Relaxed structures from a DFT study of these cases:
- MoO2Cl2 adsorbed on a full inhibitor layer of isopropanol (bound by iPrOH + OH* → C3H7O* + H2O; 3.6 per nm²) on amorphous Al2O3 with 7.2 OH per nm²
- the reaction O-H* + MoO2Cl2 → O-MoO2Cl* + HCl at a full inhibitor layer of isopropanol (bound by iPrOH + OH* → C3H7O* + H2O; 3.6 per nm²) on amorphous Al2O3 with 7.2 OH per nm²
- the reaction [C3H7O]* + MoO2Cl2 → Cl* + [C3H7O]MoO2Cl at a full inhibitor layer of isopropanol (bound by iPrOH + OH* → C3H7O* + H2O; 3.6 per nm²) on amorphous Al2O3 with 7.2 OH per nm²
- MoO2Cl2 adsorbed on a full inhibitor layer of isopropanol (bound by iPrOH + OH* → C3H7O* + H2O; 3.6 per nm²), less one molecule per cell, on amorphous Al2O3 with 7.2 OH per nm²
- the reaction [C3H7O]* + MoO2Cl2 → Cl* + [C3H7O]MoO2Cl at a full inhibitor layer of isopropanol (bound by iPrOH + OH* → C3H7O* + H2O; 3.6 per nm²), less one molecule per cell, on amorphous Al2O3 with 7.2 OH per nm²
- the reaction O-H* + MoO2Cl2 → O-MoO2Cl* + HCl at a full inhibitor layer of isopropanol (bound by iPrOH + OH* → C3H7O* + H2O; 3.6 per nm²), less one molecule per cell, on amorphous Al2O3 with 7.2 OH per nm²

They can include metastable forms and reference structures, such as a clean host or a free molecule. Learned potentials proposed many of the starting structures, and made any amorphous part.

A slab (Al36C9ClH31O60), relaxed in r2SCAN+rVV10 with the first 52 atoms held:
137
Lattice="10.3634 0 0 -0.0736 10.699 0 0 0 30" pbc="T T F"
H 0.559 4.656 6
H 9.607 0.713 6.199
H 5.632 10.403 6.731
O 0.467 5.129 6.829
O 9.748 10.666 6.761
H 9.216 6.821 7.071
O 5.081 10.394 7.52
H 5.85 3.325 7.611
H 1.074 0.032 7.696
O 8.667 6.339 7.703
O 9.895 2.857 7.856
O 7.309 9.059 7.923
O 7.394 1.112 8.008
O 5.21 2.731 8.013
O 2.407 3.369 8.13
Al 9.449 4.684 8.081
Al 1.776 5.05 8.104
O 2.843 6.349 8.106
Al 8.641 10.293 8.097
O 1.708 0.529 8.281
Al 1.059 2.227 8.485
Al 5.694 1.061 8.626
O 7.882 4.029 8.639
O 9.609 8.793 8.656
Al 8.473 2.212 8.85
Al 5.698 9.097 8.78
Al 8.071 7.672 8.858
O 3.776 9.044 9.201
Al 3.864 3.176 9.336
O 0.419 4.942 9.326
O 9.387 0.712 9.424
Al 3.141 7.388 9.432
O 4.031 1.361 9.509
O 6.329 7.542 9.528
Al 2.936 10.63 9.5
O 5.972 10.427 9.972
Al 6.879 4.149 10.114
O 0.801 2.328 10.245
O 5.134 4.168 10.174
Al 10.305 8.272 10.16
O 1.593 7.613 10.329
O 9.011 7.104 10.36
O 7.605 2.534 10.503
O 2.728 4.054 10.619
Al 0.226 0.58 10.739
O 4.096 6.629 10.674
Al 0.954 4.024 10.781
O 1.936 10.629 10.955
O 7.274 5.504 11.122
Al 5.875 6.843 11.183
O 9.971 9.604 11.252
Al 4.009 4.947 11.604
Al 5.893 10.104 11.647
Al 8.893 5.951 11.695
Al 8.067 1.696 12.047
O 10.1 4.625 11.965
Al 1.984 7.301 12.099
O 9.792 1.321 12.179
O 6.311 8.405 12.174
O 7.147 0.31 12.456
O 2.468 5.655 12.585
O 5.24 5.933 12.596
O 4.423 10.565 12.555
O 0.29 7.51 12.725
Al 2.54 10.408 12.7
O 4.469 3.566 12.797
Al 10.06 9.22 12.915
O 2.766 8.541 13.081
O 2.259 1.508 13.169
O 7.546 2.767 13.429
O 8.66 5.998 13.495
O 0.902 10.259 13.544
Al 0.428 1.252 13.758
Al 3.433 2.557 13.799
Al 5.916 3.3 13.844
Al 7.036 8.579 13.817
Al 9.844 4.519 13.86
O 8.78 8.678 13.974
Al 5.117 0.172 14.212
O 10.337 2.902 14.215
Al 2.295 5.45 14.329
Al 5.136 6.187 14.282
O 4.964 1.892 14.531
Al 9.959 7.159 14.489
O 0.614 5.634 14.635
O 9.222 0.793 14.726
O 3.523 6.617 14.849
O 6.489 7.191 14.752
O 6.467 9.995 14.797
O 2.746 3.819 14.881
O 6.038 4.748 14.865
O 3.55 10.132 14.928
Al 8.666 2.513 14.967
Al 7.637 5.716 15.049
Al 2.781 8.377 14.992
O 0.953 8.149 15.244
O 8.623 4.258 15.291
H 2.2 3.327 15.55
H 3.067 10.679 15.608
Al 7.942 10.653 15.653
O 8.826 6.825 15.939
O 7.563 1.664 16.247
H 0.886 8.264 16.205
Cl 1.796 1.387 16.285
H 8.507 7.674 16.317
O 2.899 8.381 16.753
O 8.302 9.459 16.843
H 4.968 1.444 17.124
H 5.962 3.779 17.058
H 4.863 8.905 17.114
H 4.729 6.429 17.189
H 5.978 0.066 17.626
C 7.015 1.968 17.567
H 7.64 4.037 17.588
C 3.998 8.433 17.619
H 0.511 9.751 17.569
C 6.739 3.443 17.744
C 5.776 1.128 17.788
C 4.423 7.03 18.048
H -0.021 8.093 18.003
C 10.253 9.158 18.244
C 8.802 9.593 18.175
H 7.788 1.673 18.285
H 3.582 6.523 18.528
H 3.282 10.263 18.516
H 8.754 10.65 18.472
H 5.428 1.24 18.816
H 6.389 3.611 18.764
H 5.257 7.069 18.754
H 7.966 7.724 18.832
C 3.625 9.276 18.831
H 6.88 9.106 19.038
C 7.919 8.781 19.107
H 0.285 9.295 19.252
H 2.806 8.789 19.367
H 4.466 9.391 19.519
H 8.25 8.88 20.142

A molecule (C3ClH7MoO3), relaxed in r2SCAN+rVV10:
15
C3ClH7MoO3
C 0.549 1.598 -0.031
C -0.345 0.404 -0.29
C -1.804 0.663 0.014
O 0.086 -0.678 0.573
H 0.25 2.43 -0.669
H 0.467 1.909 1.011
H 1.59 1.356 -0.247
H -0.23 0.069 -1.327
H -2.179 1.456 -0.634
H -2.401 -0.233 -0.154
H -1.923 0.975 1.052
Mo 1.277 -2.059 0.274
O 2.259 -2.252 1.631
O 2.251 -1.654 -1.042
Cl 0.153 -3.983 -0.162

A slab (Al36C9Cl2H32MoO63), relaxed in r2SCAN+rVV10 with the first 52 atoms held:
143
Lattice="10.3634 0 0 -0.0736 10.699 0 0 0 30" pbc="T T F"
H 0.559 4.656 6
H 9.607 0.713 6.199
H 5.632 10.403 6.731
O 0.467 5.129 6.829
O 9.748 10.666 6.761
H 9.216 6.821 7.071
O 5.081 10.394 7.52
H 5.85 3.325 7.611
H 1.074 0.032 7.696
O 8.667 6.339 7.703
O 9.895 2.857 7.856
O 7.309 9.059 7.923
O 7.394 1.112 8.008
O 5.21 2.731 8.013
O 2.407 3.369 8.13
Al 9.449 4.684 8.081
Al 1.776 5.05 8.104
O 2.843 6.349 8.106
Al 8.641 10.293 8.097
O 1.708 0.529 8.281
Al 1.059 2.227 8.485
Al 5.694 1.061 8.626
O 7.882 4.029 8.639
O 9.609 8.793 8.656
Al 8.473 2.212 8.85
Al 5.698 9.097 8.78
Al 8.071 7.672 8.858
O 3.776 9.044 9.201
Al 3.864 3.176 9.336
O 0.419 4.942 9.326
O 9.387 0.712 9.424
Al 3.141 7.388 9.432
O 4.031 1.361 9.509
O 6.329 7.542 9.528
Al 2.936 10.63 9.5
O 5.972 10.427 9.972
Al 6.879 4.149 10.114
O 0.801 2.328 10.245
O 5.134 4.168 10.174
Al 10.305 8.272 10.16
O 1.593 7.613 10.329
O 9.011 7.104 10.36
O 7.605 2.534 10.503
O 2.728 4.054 10.619
Al 0.226 0.58 10.739
O 4.096 6.629 10.674
Al 0.954 4.024 10.781
O 1.936 10.629 10.955
O 7.274 5.504 11.122
Al 5.875 6.843 11.183
O 9.971 9.604 11.252
Al 4.009 4.947 11.604
Al 5.901 10.11 11.639
Al 8.883 5.946 11.733
O 10.053 4.554 11.967
Al 8.018 1.816 12.084
Al 1.989 7.26 12.077
O 9.749 1.34 12.19
O 6.382 8.436 12.202
O 4.391 10.518 12.477
O 6.898 0.547 12.571
O 2.471 5.643 12.566
O 5.235 5.978 12.622
O 4.515 3.565 12.739
O 0.263 7.416 12.662
Al 2.554 10.389 12.686
Al 10.09 9.121 12.899
O 2.731 8.527 13.055
O 7.645 3.124 13.176
O 2.3 1.432 13.285
O 0.872 10.228 13.538
O 8.613 5.934 13.579
Al 0.394 1.213 13.679
Al 6.014 3.332 13.748
Al 3.494 2.584 13.791
Al 9.657 4.362 13.826
Al 7.06 8.471 13.888
Al 5.329 0.225 14.021
O 8.815 8.602 13.971
Al 2.276 5.348 14.31
Al 5.145 6.127 14.328
O 5.07 1.905 14.448
O 0.309 2.902 14.37
Al 9.978 7.027 14.45
O 0.558 5.506 14.554
H 1.265 3.246 14.656
O 9.335 0.931 14.831
O 2.631 3.724 14.776
O 6.589 9.974 14.775
O 6.019 4.68 14.896
O 3.499 6.562 14.862
O 6.502 7.124 14.861
Al 2.866 8.328 14.922
O 3.835 10.023 14.869
O 1.005 8.047 15.175
Al 7.59 5.577 15.291
O 8.677 4.105 15.357
Al 8.011 10.677 15.607
Al 9.186 2.467 15.839
H 3.808 10.128 15.839
H 1.771 1.085 15.981
O 8.943 6.863 16.044
H 0.776 8.499 15.996
H 8.655 7.8 16.263
O 7.64 1.531 16.453
O 8.578 9.403 16.648
O 3.115 8.607 16.665
H 5.068 2.247 16.85
C 1.799 1.139 17.074
H 1.578 3.271 17.132
O 7.36 5.417 17.233
O 10.098 2.358 17.294
H 4.799 6.609 17.272
H 5.29 0.563 17.382
H 2.848 1.11 17.375
H 2.332 6.847 17.412
H 1.307 0.245 17.466
C 5.506 1.612 17.618
C 1.109 2.392 17.599
O 10.208 5.141 17.623
H 8.798 9.607 17.558
C 7.001 1.822 17.723
C 2.977 7.689 17.723
H 7.199 2.881 17.915
C 4.337 7.125 18.114
Mo 8.778 5.777 18.183
H 5 7.941 18.417
H 5.036 1.837 18.577
H 1.346 8.796 18.609
H 7.254 10.638 18.726
C 7.614 0.99 18.835
H 8.699 1.093 18.826
H 4.249 6.417 18.943
C 2.316 8.39 18.901
C 1.274 2.503 19.107
Cl 9.023 7.799 19.175
H 2.941 9.223 19.234
H 2.329 2.573 19.382
H 0.76 3.389 19.48
H 0.845 1.625 19.598
H 2.164 7.707 19.74
H 7.239 1.332 19.801
Cl 8.389 4.604 20.063

A slab (Al36C9Cl2H32MoO63), relaxed in r2SCAN+rVV10 with the first 52 atoms held:
143
Lattice="10.3634 0 0 -0.0736 10.699 0 0 0 30" pbc="T T F"
H 0.559 4.656 6
H 9.607 0.713 6.199
H 5.632 10.403 6.731
O 0.467 5.129 6.829
O 9.748 10.666 6.761
H 9.216 6.821 7.071
O 5.081 10.394 7.52
H 5.85 3.325 7.611
H 1.074 0.032 7.696
O 8.667 6.339 7.703
O 9.895 2.857 7.856
O 7.309 9.059 7.923
O 7.394 1.112 8.008
O 5.21 2.731 8.013
O 2.407 3.369 8.13
Al 9.449 4.684 8.081
Al 1.776 5.05 8.104
O 2.843 6.349 8.106
Al 8.641 10.293 8.097
O 1.708 0.529 8.281
Al 1.059 2.227 8.485
Al 5.694 1.061 8.626
O 7.882 4.029 8.639
O 9.609 8.793 8.656
Al 8.473 2.212 8.85
Al 5.698 9.097 8.78
Al 8.071 7.672 8.858
O 3.776 9.044 9.201
Al 3.864 3.176 9.336
O 0.419 4.942 9.326
O 9.387 0.712 9.424
Al 3.141 7.388 9.432
O 4.031 1.361 9.509
O 6.329 7.542 9.528
Al 2.936 10.63 9.5
O 5.972 10.427 9.972
Al 6.879 4.149 10.114
O 0.801 2.328 10.245
O 5.134 4.168 10.174
Al 10.305 8.272 10.16
O 1.593 7.613 10.329
O 9.011 7.104 10.36
O 7.605 2.534 10.503
O 2.728 4.054 10.619
Al 0.226 0.58 10.739
O 4.096 6.629 10.674
Al 0.954 4.024 10.781
O 1.936 10.629 10.955
O 7.274 5.504 11.122
Al 5.875 6.843 11.183
O 9.971 9.604 11.252
Al 4.009 4.947 11.604
Al 5.898 10.128 11.644
Al 8.889 5.934 11.721
O 10.044 4.538 11.958
Al 8.033 1.821 12.086
Al 1.985 7.264 12.075
O 9.758 1.339 12.197
O 6.374 8.445 12.182
O 4.395 10.527 12.506
O 6.901 0.564 12.574
O 2.476 5.651 12.564
O 5.231 5.976 12.62
O 4.541 3.557 12.747
O 0.254 7.413 12.652
Al 2.555 10.396 12.686
Al 10.097 9.123 12.899
O 2.727 8.532 13.053
O 7.692 3.127 13.208
O 2.313 1.433 13.316
O 8.592 5.915 13.549
O 0.88 10.232 13.532
Al 0.404 1.215 13.693
Al 3.509 2.593 13.812
Al 6.038 3.331 13.77
Al 9.597 4.332 13.83
Al 7.056 8.468 13.856
O 8.803 8.638 13.957
Al 5.333 0.219 14.055
Al 2.259 5.351 14.302
Al 5.137 6.126 14.324
O 0.287 2.903 14.379
Al 9.954 7.001 14.428
O 5.082 1.906 14.485
O 0.536 5.476 14.525
H 1.221 3.258 14.658
O 2.646 3.744 14.779
O 6.48 7.143 14.833
O 6.604 9.954 14.77
O 9.364 0.919 14.853
O 6.035 4.694 14.903
O 3.494 6.57 14.876
Al 2.837 8.323 14.921
O 3.854 9.982 14.909
O 0.983 8.033 15.129
Al 7.608 5.626 15.296
O 8.638 4.11 15.425
Al 8.069 10.592 15.576
Al 9.123 2.45 15.882
O 8.932 6.777 15.945
H 3.816 10.085 15.877
H 0.824 8.307 16.04
H 1.976 1.463 16.329
H 8.676 7.644 16.326
O 7.615 1.432 16.428
O 2.949 8.616 16.698
O 8.573 9.408 16.759
H 5.015 1.178 16.984
H 1.152 3.729 17.026
H 1.847 6.121 17.035
O 6.804 5.838 17.218
O 10.036 2.321 17.336
H 5.756 10.33 17.319
C 2.021 1.804 17.368
H 9.167 9.729 17.442
H 3.017 2.219 17.54
H 6.134 3.348 17.538
C 0.943 2.843 17.647
C 5.692 0.658 17.665
C 7.008 1.408 17.733
H 4.017 7.176 17.691
C 3.078 7.76 17.796
C 1.933 6.759 17.916
H 1.884 0.93 18.012
H 0.979 7.284 18.046
C 6.816 2.826 18.215
H 7.779 3.339 18.246
H 7.703 0.892 18.41
H 5.225 0.623 18.651
H 2.072 6.111 18.784
Mo 6.76 6.188 18.887
H 3.971 9.333 18.974
C 0.957 3.271 19.106
C 3.168 8.603 19.061
H 6.39 2.82 19.22
Cl 6.778 8.386 19.226
H 2.23 9.148 19.201
H 0.209 4.047 19.282
H 1.937 3.66 19.395
O 8.147 5.571 19.577
H 0.722 2.413 19.742
Cl 4.968 5.284 19.886
H 3.342 7.986 19.946

A slab (Al36C9Cl2H32MoO63), relaxed in r2SCAN+rVV10 with the first 52 atoms held:
143
Lattice="10.3634 0 0 -0.0736 10.699 0 0 0 30" pbc="T T F"
H 0.559 4.656 6
H 9.607 0.713 6.199
H 5.632 10.403 6.731
O 0.467 5.129 6.829
O 9.748 10.666 6.761
H 9.216 6.821 7.071
O 5.081 10.394 7.52
H 5.85 3.325 7.611
H 1.074 0.032 7.696
O 8.667 6.339 7.703
O 9.895 2.857 7.856
O 7.309 9.059 7.923
O 7.394 1.112 8.008
O 5.21 2.731 8.013
O 2.407 3.369 8.13
Al 9.449 4.684 8.081
Al 1.776 5.05 8.104
O 2.843 6.349 8.106
Al 8.641 10.293 8.097
O 1.708 0.529 8.281
Al 1.059 2.227 8.485
Al 5.694 1.061 8.626
O 7.882 4.029 8.639
O 9.609 8.793 8.656
Al 8.473 2.212 8.85
Al 5.698 9.097 8.78
Al 8.071 7.672 8.858
O 3.776 9.044 9.201
Al 3.864 3.176 9.336
O 0.419 4.942 9.326
O 9.387 0.712 9.424
Al 3.141 7.388 9.432
O 4.031 1.361 9.509
O 6.329 7.542 9.528
Al 2.936 10.63 9.5
O 5.972 10.427 9.972
Al 6.879 4.149 10.114
O 0.801 2.328 10.245
O 5.134 4.168 10.174
Al 10.305 8.272 10.16
O 1.593 7.613 10.329
O 9.011 7.104 10.36
O 7.605 2.534 10.503
O 2.728 4.054 10.619
Al 0.226 0.58 10.739
O 4.096 6.629 10.674
Al 0.954 4.024 10.781
O 1.936 10.629 10.955
O 7.274 5.504 11.122
Al 5.875 6.843 11.183
O 9.971 9.604 11.252
Al 4.009 4.947 11.604
Al 5.893 10.12 11.641
Al 8.89 5.937 11.722
O 10.043 4.535 11.955
Al 8.028 1.817 12.086
Al 1.986 7.26 12.073
O 9.751 1.327 12.209
O 6.373 8.45 12.202
O 4.391 10.53 12.496
O 6.885 0.565 12.579
O 2.476 5.647 12.561
O 5.231 5.977 12.619
O 0.255 7.403 12.644
O 4.54 3.554 12.732
Al 2.554 10.393 12.684
Al 10.096 9.112 12.897
O 2.728 8.532 13.047
O 7.692 3.129 13.199
O 2.308 1.424 13.32
O 8.589 5.906 13.55
O 0.877 10.22 13.538
Al 0.394 1.198 13.709
Al 3.509 2.586 13.794
Al 6.037 3.337 13.753
Al 9.596 4.328 13.821
Al 7.065 8.487 13.885
Al 5.359 0.229 14.032
O 8.814 8.606 13.955
Al 2.258 5.35 14.301
Al 5.141 6.134 14.323
O 0.286 2.897 14.375
Al 9.95 6.998 14.429
O 5.089 1.912 14.466
O 0.534 5.473 14.517
H 1.231 3.252 14.64
O 2.641 3.735 14.759
O 6.482 7.148 14.845
O 6.628 9.988 14.798
O 9.375 0.91 14.909
O 6.035 4.695 14.885
O 3.493 6.568 14.866
Al 2.847 8.326 14.911
O 3.892 9.974 14.894
O 0.991 8.014 15.134
Al 7.611 5.616 15.283
O 8.649 4.109 15.423
Al 8.046 10.645 15.674
Al 9.201 2.478 15.897
H 3.885 10.053 15.866
O 8.931 6.772 15.955
H 0.808 8.364 16.013
H 8.655 7.638 16.326
O 7.667 1.517 16.501
H 1.799 2.378 16.681
O 2.985 8.621 16.677
H 4.958 1.361 16.763
O 8.514 9.397 16.804
H 0.981 4.733 17.039
O 6.894 5.664 17.2
O 10.192 2.376 17.298
H 2.988 6.667 17.329
H 9.112 9.661 17.507
H 5.676 10.64 17.508
C 5.56 1.016 17.603
C 1.184 2.643 17.556
C 6.874 1.771 17.678
H 6.66 2.849 17.659
C 2.96 7.693 17.73
C 1.401 4.123 17.843
H 2.467 4.349 17.934
H 0.801 7.597 17.957
H 5.095 7.795 17.959
H 1.546 0.719 18.469
H 4.992 1.168 18.522
C 1.685 7.84 18.555
C 4.203 7.9 18.585
C 1.637 1.777 18.723
H 0.899 4.401 18.774
C 7.651 1.416 18.933
H 8.635 1.883 18.922
Mo 7.257 5.557 18.863
H 1.597 8.866 18.923
H 7.773 0.33 18.993
H 2.679 1.981 18.982
O 8.606 4.597 19.015
H 4.207 8.912 19.002
H 1.687 7.16 19.411
H 4.247 7.186 19.413
H 1.014 1.981 19.598
Cl 7.743 7.574 19.689
H 7.098 1.739 19.818
Cl 5.573 4.566 19.96

A slab (Al36C9H32O61), relaxed in r2SCAN+rVV10 with the first 52 atoms held:
138
Lattice="10.3634 0 0 -0.0736 10.699 0 0 0 27.5" pbc="T T F"
H 0.559 4.656 6
H 9.607 0.713 6.199
H 5.632 10.403 6.731
O 0.467 5.129 6.829
O 9.748 10.666 6.761
H 9.216 6.821 7.071
O 5.081 10.394 7.52
H 5.85 3.325 7.611
H 1.074 0.032 7.696
O 8.667 6.339 7.703
O 9.895 2.857 7.856
O 7.309 9.059 7.923
O 7.394 1.112 8.008
O 5.21 2.731 8.013
O 2.407 3.369 8.13
Al 9.449 4.684 8.081
Al 1.776 5.05 8.104
O 2.843 6.349 8.106
Al 8.641 10.293 8.097
O 1.708 0.529 8.281
Al 1.059 2.227 8.485
Al 5.694 1.061 8.626
O 7.882 4.029 8.639
O 9.609 8.793 8.656
Al 8.473 2.212 8.85
Al 5.698 9.097 8.78
Al 8.071 7.672 8.858
O 3.776 9.044 9.201
Al 3.864 3.176 9.336
O 0.419 4.942 9.326
O 9.387 0.712 9.424
Al 3.141 7.388 9.432
O 4.031 1.361 9.509
O 6.329 7.542 9.528
Al 2.936 10.63 9.5
O 5.972 10.427 9.972
Al 6.879 4.149 10.114
O 0.801 2.328 10.245
O 5.134 4.168 10.174
Al 10.305 8.272 10.16
O 1.593 7.613 10.329
O 9.011 7.104 10.36
O 7.605 2.534 10.503
O 2.728 4.054 10.619
Al 0.226 0.58 10.739
O 4.096 6.629 10.674
Al 0.954 4.024 10.781
O 1.936 10.629 10.955
O 7.274 5.504 11.122
Al 5.875 6.843 11.183
O 9.971 9.604 11.252
Al 4.009 4.947 11.604
Al 5.885 10.119 11.641
Al 8.894 5.933 11.705
O 10.056 4.541 11.959
Al 8.009 1.816 12.089
Al 1.981 7.265 12.081
O 9.74 1.337 12.2
O 6.37 8.45 12.201
O 4.385 10.53 12.496
O 6.886 0.548 12.58
O 2.473 5.649 12.565
O 5.234 5.972 12.623
O 0.256 7.41 12.655
Al 2.548 10.397 12.69
O 4.514 3.57 12.754
Al 10.092 9.115 12.899
O 2.717 8.535 13.061
O 7.627 3.128 13.175
O 2.295 1.432 13.301
O 8.607 5.911 13.519
O 0.865 10.229 13.543
Al 0.377 1.207 13.7
Al 3.49 2.584 13.803
Al 6.006 3.34 13.771
Al 9.668 4.349 13.819
Al 7.059 8.511 13.885
Al 5.343 0.233 14.039
O 8.811 8.603 13.962
Al 2.264 5.356 14.308
Al 5.122 6.148 14.327
O 0.306 2.905 14.369
O 5.067 1.913 14.47
O 0.546 5.507 14.537
Al 9.946 7.028 14.464
H 1.261 3.248 14.656
O 2.629 3.736 14.777
O 6.484 7.145 14.814
O 6.614 9.999 14.807
O 9.339 0.934 14.877
O 6.033 4.713 14.92
O 3.481 6.577 14.87
Al 2.831 8.343 14.931
O 3.864 10.002 14.892
Al 7.634 5.614 15.1
O 0.964 8.045 15.176
O 8.644 4.114 15.352
Al 8.033 10.669 15.688
Al 9.17 2.491 15.87
O 8.847 6.72 15.947
H 3.839 10.105 15.861
H 1.813 1.202 16.023
H 0.731 8.511 15.989
H 8.573 7.568 16.353
O 7.649 1.549 16.497
O 3.018 8.629 16.678
O 8.583 9.396 16.747
H 5.134 2.434 16.874
C 1.848 1.285 17.114
H 1.548 3.407 17.123
O 10.104 2.429 17.306
H 2.318 6.794 17.32
H 5.246 0.755 17.436
H 2.901 1.308 17.404
H 1.397 0.38 17.53
H 4.795 6.843 17.469
C 1.109 2.522 17.61
H 8.856 9.633 17.634
C 5.529 1.79 17.657
C 2.828 7.693 17.711
C 7.033 1.903 17.762
H 7.308 2.949 17.94
C 4.18 7.265 18.266
H 0.966 8.569 18.385
H 5.068 2.062 18.609
H 4.704 8.133 18.675
H 7.257 0.015 18.783
C 1.946 8.301 18.792
C 7.599 1.049 18.882
H 8.689 1.092 18.866
C 1.262 2.678 19.115
H 4.072 6.517 19.055
H 2.411 9.21 19.183
H 2.31 2.81 19.393
H 0.694 3.542 19.461
H 0.878 1.789 19.624
H 1.788 7.604 19.617
H 7.251 1.424 19.846

A slab (Al36C9Cl2H32MoO63), relaxed in r2SCAN+rVV10 with the first 52 atoms held:
143
Lattice="10.3634 0 0 -0.0736 10.699 0 0 0 30" pbc="T T F"
H 0.559 4.656 6
H 9.607 0.713 6.199
H 5.632 10.403 6.731
O 0.467 5.129 6.829
O 9.748 10.666 6.761
H 9.216 6.821 7.071
O 5.081 10.394 7.52
H 5.85 3.325 7.611
H 1.074 0.032 7.696
O 8.667 6.339 7.703
O 9.895 2.857 7.856
O 7.309 9.059 7.923
O 7.394 1.112 8.008
O 5.21 2.731 8.013
O 2.407 3.369 8.13
Al 9.449 4.684 8.081
Al 1.776 5.05 8.104
O 2.843 6.349 8.106
Al 8.641 10.293 8.097
O 1.708 0.529 8.281
Al 1.059 2.227 8.485
Al 5.694 1.061 8.626
O 7.882 4.029 8.639
O 9.609 8.793 8.656
Al 8.473 2.212 8.85
Al 5.698 9.097 8.78
Al 8.071 7.672 8.858
O 3.776 9.044 9.201
Al 3.864 3.176 9.336
O 0.419 4.942 9.326
O 9.387 0.712 9.424
Al 3.141 7.388 9.432
O 4.031 1.361 9.509
O 6.329 7.542 9.528
Al 2.936 10.63 9.5
O 5.972 10.427 9.972
Al 6.879 4.149 10.114
O 0.801 2.328 10.245
O 5.134 4.168 10.174
Al 10.305 8.272 10.16
O 1.593 7.613 10.329
O 9.011 7.104 10.36
O 7.605 2.534 10.503
O 2.728 4.054 10.619
Al 0.226 0.58 10.739
O 4.096 6.629 10.674
Al 0.954 4.024 10.781
O 1.936 10.629 10.955
O 7.274 5.504 11.122
Al 5.875 6.843 11.183
O 9.971 9.604 11.252
Al 4.009 4.947 11.604
Al 5.885 10.13 11.642
Al 8.894 5.932 11.703
O 10.047 4.531 11.955
Al 8.027 1.818 12.091
Al 1.984 7.266 12.077
O 9.754 1.327 12.236
O 6.364 8.455 12.195
O 2.459 5.641 12.546
O 4.383 10.541 12.495
O 6.887 0.567 12.567
O 5.236 5.964 12.613
O 0.26 7.411 12.659
Al 2.545 10.396 12.692
O 4.504 3.569 12.774
Al 10.092 9.117 12.894
O 2.727 8.53 13.055
O 7.654 3.127 13.197
O 2.293 1.433 13.301
O 8.597 5.902 13.514
O 0.868 10.215 13.547
Al 0.402 1.193 13.762
Al 3.481 2.579 13.832
Al 6.01 3.336 13.77
Al 9.633 4.332 13.805
Al 7.056 8.516 13.876
O 8.809 8.6 13.946
Al 5.327 0.232 14.045
Al 2.25 5.345 14.283
Al 5.12 6.14 14.313
O 0.271 2.903 14.413
O 5.072 1.916 14.492
O 0.528 5.497 14.519
Al 9.951 7.033 14.46
H 1.242 3.245 14.686
O 2.592 3.73 14.786
O 3.476 6.545 14.834
O 6.475 7.149 14.798
O 6.613 10.01 14.779
O 6.039 4.716 14.905
Al 2.861 8.32 14.927
O 3.872 9.981 14.886
O 9.348 0.931 14.963
Al 7.625 5.638 15.096
O 0.99 8.028 15.194
O 8.63 4.126 15.384
Al 8.015 10.629 15.71
Al 9.132 2.506 15.889
O 8.841 6.739 15.928
H 3.847 10.087 15.856
H 0.782 8.486 16.018
H 8.557 7.603 16.32
Cl 1.806 0.844 16.506
O 7.707 1.496 16.601
H 0.555 4.496 16.561
O 3.151 8.516 16.665
O 8.409 9.287 16.732
H 5.017 1.059 16.942
H 5.878 3.406 17.133
H 4.916 6.599 17.249
H 2.44 6.677 17.244
O 10.17 2.755 17.384
H 8.913 9.485 17.532
H 5.91 10.378 17.545
H 2.476 3.287 17.566
C 0.453 4.086 17.565
C 5.695 0.718 17.729
C 3.005 7.533 17.657
C 6.897 1.637 17.811
H 8.956 5.112 17.943
C 6.489 3.082 17.978
H 7.364 3.73 18.059
C 4.375 7.029 18.096
C 1.826 3.91 18.181
H 2.296 4.89 18.265
C 9.943 5.01 18.385
H 0.038 6.002 18.373
H 4.964 7.863 18.484
H 1.225 8.414 18.518
O 10.086 10.42 18.535
Mo 0.633 1.191 18.574
H 7.538 1.335 18.646
H 5.145 0.743 18.671
C 2.22 8.093 18.832
H 5.908 3.195 18.895
H 4.296 6.268 18.877
H 1.769 3.519 19.204
H 2.734 8.966 19.242
H 9.855 4.676 19.417
O 2.035 0.959 19.47
H 2.106 7.351 19.626
Cl 9.752 2.188 20.273
